Relaxed surfaces of RhAs3 (Im-3)

Miller indices refer to the conventional cell with roughly a = 8.5 Å. A slab's termination, or an adsorbate's site, needn't be the most stable one. Unless it was free, the lattice is the bulk crystal's, which may come from another functional.

A (110) slab (24 As and 8 Rh atoms), relaxed in RPBE with the first 16 atoms held:
32
Lattice="7.4649 0 0 -2.4883 7.038 0 0 0 25.6375" pbc="T T F"
As -1.499 4.804 5.957
As -0.052 6.85 5.957
As 6.477 0.699 6.899
Rh 1.215 1.73 6.991
Rh 3.75 5.316 6.991
As 3.261 2.973 7.084
As -0.016 3.751 7.733
As 1.435 5.802 7.733
As 4.894 1.818 8.62
As 1.491 0.52 9.007
As 4.983 5.459 9.007
Rh 3.732 0 9.89
Rh -1.244 3.519 9.89
As 0.025 1.581 10.783
As 3.494 6.488 10.783
As 0.025 5.261 11.122
As 3.478 1.272 12.017
As 4.937 3.335 12.017
Rh 1.239 1.748 12.931
As 1.474 4.236 12.927
Rh 3.742 5.287 12.931
As -1.449 6.303 12.98
As 5.008 0.201 13.827
As 6.456 2.249 13.827
As 0.001 5.278 14.804
As 2.418 2.002 15.137
As 3.895 4.091 15.137
Rh 3.837 0.043 15.891
Rh 6.215 3.406 15.891
As 0.995 3.031 16.947
As 2.451 5.089 16.947
As 5.009 1.736 16.965

A (110) slab (24 As and 8 Rh atoms), relaxed in RPBE with the first 16 atoms held:
32
Lattice="7.4649 0 0 -2.4883 7.038 0 0 0 25.6375" pbc="T T F"
As 4.984 1.754 6.157
As 0.986 3.04 6.182
As 2.439 5.095 6.182
Rh 3.818 0.047 7.231
Rh 6.205 3.423 7.231
As 2.409 2.01 7.991
As 3.884 4.097 7.991
As -0.012 5.287 8.351
As 5.001 0.196 9.277
As 6.459 2.257 9.277
Rh 1.244 1.759 10.2
As 1.482 4.23 10.23
Rh 3.732 5.278 10.2
As -1.482 6.327 10.169
As 3.494 1.262 11.122
As 4.952 3.323 11.122
As 0.027 5.259 12.006
As 0.024 1.579 12.363
As 3.496 6.49 12.363
Rh 3.736 0.008 13.244
Rh 6.214 3.513 13.244
As 1.493 0.52 14.133
As 4.984 5.457 14.133
As 4.891 1.82 14.518
As -0.017 3.751 15.402
As 1.434 5.804 15.402
Rh 1.213 1.731 16.148
As 3.258 2.975 16.054
Rh 3.749 5.317 16.148
As 6.474 0.701 16.24
As -1.499 4.804 17.18
As -0.053 6.85 17.18

A (110) slab with CH3 added as an adsorbate (24 As, 1 C, 3 H and 8 Rh atoms), relaxed in RPBE with the first 16 atoms held:
36
Lattice="7.4649 0 0 -2.4883 7.038 0 0 0 25.6375" pbc="T T F"
As -1.499 4.804 5.957
As -0.052 6.85 5.957
As 6.477 0.699 6.899
Rh 1.215 1.73 6.991
Rh 3.75 5.316 6.991
As 3.261 2.973 7.084
As -0.016 3.751 7.733
As 1.435 5.802 7.733
As 4.894 1.818 8.62
As 1.491 0.52 9.007
As 4.983 5.459 9.007
Rh 3.732 0 9.89
Rh -1.244 3.519 9.89
As 0.025 1.581 10.783
As 3.494 6.488 10.783
As 0.025 5.261 11.122
As 3.481 1.274 12.014
As 4.936 3.333 12.014
Rh 1.247 1.751 12.934
As 1.486 4.229 12.924
Rh 3.742 5.28 12.934
As -1.452 6.306 12.976
As 5.001 0.196 13.828
As 6.46 2.26 13.827
As 0.004 5.277 14.782
As 2.459 1.952 15.133
As 3.956 4.071 15.133
Rh 3.83 0.001 15.896
Rh -1.212 3.43 15.895
As 1.04 3.022 16.93
As 2.473 5.05 16.93
As 5.265 1.558 17.037
H 7.043 0.343 18.465
C 6.154 0.935 18.721
H 5.45 0.315 19.286
H 6.456 1.812 19.303

A (110) slab with CH3 added as an adsorbate (24 As, 1 C, 3 H and 8 Rh atoms), relaxed in RPBE with the first 16 atoms held:
36
Lattice="7.4649 0 0 -2.4883 7.038 0 0 0 25.6375" pbc="T T F"
As 4.984 1.754 6.157
As 0.986 3.04 6.182
As 2.439 5.095 6.182
Rh 3.818 0.047 7.231
Rh 6.205 3.423 7.231
As 2.409 2.01 7.991
As 3.884 4.097 7.991
As -0.012 5.287 8.351
As 5.001 0.196 9.277
As 6.459 2.257 9.277
Rh 1.244 1.759 10.2
As 1.482 4.23 10.23
Rh 3.732 5.278 10.2
As -1.482 6.327 10.169
As 3.494 1.262 11.122
As 4.952 3.323 11.122
As 0.029 5.258 12.01
As 0.029 1.577 12.365
As 3.499 6.485 12.365
Rh 3.735 0.008 13.244
Rh 6.214 3.514 13.244
As 1.504 0.527 14.125
As 4.981 5.444 14.125
As 4.869 1.836 14.546
As -0.035 3.759 15.412
As 1.421 5.818 15.413
As 3.212 3.007 15.954
Rh 1.199 1.747 16.123
Rh 3.729 5.325 16.123
As 6.424 0.736 16.389
As -1.551 4.856 17.156
As -0.12 6.881 17.156
C 5.714 1.238 18.191
H 4.692 0.863 18.318
H 5.744 2.325 18.326
H 6.383 0.751 18.912
